Relaxed surfaces of Ba2Sc5In3O2 (I4/mmm)

Miller indices refer to the conventional cell with roughly a = 4.5 Å, c = 26.7 Å. A slab's termination, or an adsorbate's site, needn't be the most stable one. Unless it was free, the lattice is the bulk crystal's, which may come from another functional.

A (001) slab (2 Ba, 3 In, 2 O and 5 Sc atoms), relaxed in r2SCAN:
12
Lattice="4.5335 0 0 0 4.5335 0 0 0 26.7748" pbc="T T F"
Ba 0 0 7.864
In 2.267 2.267 9.137
Sc 2.267 0 11.071
Sc 0 2.267 11.071
O 0 0 11.273
Sc 0 0 13.387
In 2.267 2.267 13.387
O 0 0 15.502
Sc 2.267 0 15.704
Sc 0 2.267 15.704
In 2.267 2.267 17.638
Ba 0 0 18.911
